Cubic Cs6TaNbTe8 from first principles

This crystal was modelled from Rb3TaPo4 (I-43m; itself a constructed crystal) by replacing Rb by Cs, then replacing 50% of the Ta by Nb in an ordered pattern, then replacing Po by Te.

Method
The geometry is from r2SCAN (VASP, 450 eV cutoff) under symmetry constraints. Single-point runs followed with the hybrid HSE06 (VASP). Values from PBEsol (VASP) follow a separate relaxation.

Computing times, on virtual CPUs of a shared Intel Xeon server
Method | k-points | One run
r2SCAN (VASP) | 3×3×3 | 5.9 min on 2 CPUs
PBEsol (VASP) | 3×3×3 | 5.3 min on 1 CPU
SCAN (VASP) | 3×3×3 | 3.8 min on 4 CPUs
HLE17 (VASP) | 3×3×3 | 28 min on 2 CPUs
HSE06 (VASP) | 2×2×2 | 4.5 min on 16 CPUs
One run is the wall time to compute the 16-atom cell from scratch, at fixed geometry with those k-points, plus any analysis of its bands, orbitals and charges, which differs between methods.

Spin-orbit coupling is left out of the properties listed below, though the crystal holds Te. Optical values are for the mean permittivity over polarisations, from direct transitions, broadened by 0.1 eV or more, and lack excitons, local fields and phonons. They have a k-mesh of their own (4×4×4), which can leave them a few per cent off. For HSE06 they come from the transitions of r2SCAN, all moved by the difference between the direct gaps, which can jump by a few tenths of an eV where that gap changes its k-point or its bands. The onset of absorption is not the band gap. In tests on known crystals, it was typically 23% too low in PBEsol and 8% too low in r2SCAN, but 9% too high with the hybrid HSE06. In tests on transparent crystals, the index at 589 nm was typically 11% too high in PBEsol and 6% too high in r2SCAN, and 3 or 4% off with the hybrid HSE06.

Structure
data_Cs6TaNbTe8
_symmetry_space_group_name_H-M 'P-43m'
_symmetry_Int_Tables_number 215
_cell_length_a 9.237
_cell_length_b 9.237
_cell_length_c 9.237
_cell_angle_alpha 90
_cell_angle_beta 90
_cell_angle_gamma 90
loop_
_atom_site_label
_atom_site_fract_x
_atom_site_fract_y
_atom_site_fract_z
Cs1 0 0 0.5
Cs2 0 0.5 0.5
Nb1 0 0 0
Ta1 0.5 0.5 0.5
Te1 0.1643 0.1643 0.1643
Te2 0.336 0.336 0.664

Properties
Property | Method and value
Band gap (eV) | r2SCAN gives 1.68, HSE06 gives 2.10, PBEsol gives 1.37
Formation energy (eV/atom) | r2SCAN gives −1.018, PBEsol gives −0.761
Volume per atom (Å³) | r2SCAN gives 49.26, PBEsol gives 46.32
Onset of strong absorption (10 per μm), in eV | r2SCAN gives 2.06, HSE06 gives 2.45, PBEsol gives 1.82
Reflectance at 589 nm (%) | r2SCAN gives 25.2, HSE06 gives 21.3, PBEsol gives 25.3

In r2SCAN the gap is direct; the valence edge is mainly Te p; the conduction edge is mainly Nb d and Ta d. The machine-learned potential PET-MAD-S 1.6 has no result, as it shrinks the cell's volume by over 3%, and such a cell with this element isn't given.

Stability
At 0 K, PBEsol finds almost no stiffness against one strain.